Relaxed surfaces of ScVO4 (I41/amd)

Miller indices refer to the conventional cell with roughly a = 6.8 Å, c = 6.1 Å. A slab's termination, or an adsorbate's site, needn't be the most stable one. Unless it was free, the lattice is the bulk crystal's, which may come from another functional.

A (110) slab (40 O, 10 Sc and 10 V atoms), relaxed in r2SCAN+rVV10 with the first 24 atoms held:
60
Lattice="5.671 0 0 -2.3831 5.146 0 0 0 38.2526" pbc="T T F"
O 2.047 2.701 14.618
O 0.049 5.018 14.618
V 2.24 1.287 15.542
Sc -1.787 3.86 15.542
O 0.875 0.867 16.466
O 3.604 1.706 16.466
O -0.316 3.44 17.008
O 2.413 4.279 17.008
Sc -0.596 1.287 17.932
V 1.048 3.86 17.932
O 3.239 0.128 18.855
O 1.241 2.445 18.855
O 0.403 0.128 19.397
O 4.076 2.445 19.397
Sc 2.24 1.287 20.321
V -1.787 3.86 20.321
O 2.519 3.44 21.245
O -0.423 4.279 21.245
O 3.711 0.867 21.787
O 0.769 1.706 21.787
V -0.596 1.287 22.71
Sc 1.048 3.86 22.71
O -0.788 2.701 23.634
O 2.885 5.018 23.634
O -0.148 3.294 7.383
O 2.324 4.93 7.47
V 1.121 3.994 8.268
Sc -0.362 1.5 8.464
O 1.468 2.461 9.106
O 0.578 5.091 9.416
O 4.121 2.455 9.819
O 0.374 0.24 9.941
Sc 2.236 1.359 10.745
V -1.763 3.899 10.75
O 2.527 3.458 11.636
O -0.492 4.262 11.784
O 3.713 0.874 12.214
O 0.779 1.764 12.235
V -0.593 1.296 13.14
Sc 1.07 3.867 13.153
O 2.893 5.013 14.047
O -0.798 2.675 14.103
O 0.059 5.044 24.15
O 2.039 2.706 24.205
V 2.237 1.277 25.113
Sc 3.862 3.852 25.099
O 0.865 0.809 26.017
O 3.602 1.699 26.039
O -0.247 3.457 26.469
O 2.405 4.261 26.617
Sc 5.079 1.214 27.508
V 1.024 3.82 27.503
O 1.27 2.333 28.312
O 3.194 0.118 28.434
O 4.354 2.628 28.836
O 0.176 0.112 29.147
Sc 2.006 1.073 29.789
V 3.811 3.725 29.984
O 2.607 2.789 30.782
O -0.591 4.425 30.869
